Relaxed structures: Fm-3m Pt(111) on Fm-3m LuN(100)

5 cells of Pt(111) on 3 of LuN(100), with [1-21] along [001]; the film is strained by +1.7% and −2.2% in the plane and +0.5% along its normal. The learned potential PET-MAD placed the film on the substrate, for up to three pairs of terminations. DFT then relaxed up to 6 Å on each side of the interface, with the rest of the substrate held and the rest of the film rigid, and the same atoms of each slab alone.

The interface (Lu30N30Pt30), relaxed in r2SCAN+rVV10:
90
Lattice="3.3346 3.3346 0 -6.6692 3.3346 0 0 0 50.4" pbc="T T F"
N 0.001 0.001 7.678
Lu -1.666 1.668 7.677
Lu 1.668 1.668 7.677
N -3.334 3.335 7.678
N 0.001 3.335 7.678
Lu -1.666 5.002 7.677
N -1.668 1.67 9.959
N 1.667 1.67 9.959
Lu -6.668 3.334 9.978
Lu -3.333 3.334 9.978
Lu 0.001 3.334 9.978
N -1.668 5.004 9.959
N 0 0 12.319
Lu -1.667 1.667 12.319
Lu 1.667 1.667 12.319
N -3.335 3.335 12.319
N 0 3.335 12.319
Lu -1.667 5.002 12.319
Lu 0 0 14.677
N -1.667 1.667 14.677
N 1.667 1.667 14.677
Lu -3.335 3.335 14.677
Lu 0 3.335 14.677
N -1.667 5.002 14.677
N 0 0 17.034
Lu -1.667 1.667 17.034
Lu 1.667 1.667 17.034
N -3.335 3.335 17.034
N 0 3.335 17.034
Lu -1.667 5.002 17.034
Lu 0 0 19.392
N -1.667 1.667 19.392
N 1.667 1.667 19.392
Lu -3.335 3.335 19.392
Lu 0 3.335 19.392
N -1.667 5.002 19.392
N 0 0 21.75
Lu -1.667 1.667 21.75
Lu 1.667 1.667 21.75
N -3.335 3.335 21.75
N 0 3.335 21.75
Lu -1.667 5.002 21.75
Lu 0 0 24.108
N -1.667 1.667 24.108
N 1.667 1.667 24.108
Lu -3.335 3.335 24.108
Lu 0 3.335 24.108
N -1.667 5.002 24.108
Lu -1.67 1.667 26.441
N -3.339 3.336 26.45
N -3.334 6.664 26.447
Lu 1.664 1.667 26.451
N -0.002 3.335 26.46
Lu -1.668 5 26.453
N -1.666 1.668 28.662
N -4.998 4.984 28.73
N -1.684 5.011 28.74
Lu -0.017 0.012 28.776
Lu -3.327 3.321 28.785
Lu -0.006 3.331 28.835
Pt -4.727 4.783 30.882
Pt -1.941 5.315 30.898
Pt -0.729 0.765 31.342
Pt -2.625 2.652 31.366
Pt -0.004 3.378 31.56
Pt -3.566 5.698 33.319
Pt -4.306 3.09 33.386
Pt 0.485 1.746 33.614
Pt -1.6 3.805 33.649
Pt -2.19 1.143 33.742
Pt 1.608 2.861 35.839
Pt -5.778 3.501 35.765
Pt -3.159 4.214 35.786
Pt -1.064 2.24 35.895
Pt -0.453 4.916 35.856
Pt -0.621 0.667 38.085
Pt -2.622 2.668 38.085
Pt 0.046 3.335 38.085
Pt -4.622 4.669 38.085
Pt -1.955 5.336 38.085
Pt -2.168 1.121 40.343
Pt 0.5 1.787 40.343
Pt -4.168 3.121 40.343
Pt -1.501 3.788 40.343
Pt -3.501 5.789 40.343
Pt -1.048 2.241 42.641
Pt 1.62 2.908 42.641
Pt -5.717 3.575 42.641
Pt -3.049 4.242 42.641
Pt -0.381 4.909 42.641

The strained slab of Fm-3m Pt(111) alone (Pt30), relaxed in r2SCAN+rVV10:
30
Lattice="3.3346 3.3346 0 -6.6692 3.3346 0 0 0 25.6" pbc="T T F"
Pt -0.786 0.619 7.165
Pt -2.787 2.619 7.165
Pt -0.119 3.286 7.165
Pt -4.787 4.62 7.164
Pt -2.12 5.287 7.165
Pt 0.357 1.74 9.442
Pt -4.312 3.074 9.442
Pt -1.644 3.741 9.442
Pt 1.024 4.408 9.442
Pt -3.645 5.742 9.442
Pt -1.166 2.21 11.685
Pt 1.502 2.877 11.685
Pt -5.834 3.544 11.685
Pt -3.167 4.211 11.685
Pt -0.499 4.878 11.685
Pt -0.693 0.677 13.928
Pt -2.694 2.678 13.928
Pt -0.026 3.345 13.928
Pt -4.694 4.679 13.928
Pt -2.027 5.346 13.928
Pt -2.24 1.13 16.185
Pt 0.428 1.797 16.185
Pt -4.24 3.131 16.185
Pt -1.573 3.798 16.185
Pt -3.573 5.799 16.185
Pt -1.12 2.251 18.483
Pt 1.548 2.918 18.483
Pt -5.789 3.585 18.483
Pt -3.121 4.252 18.483
Pt -0.453 4.919 18.483
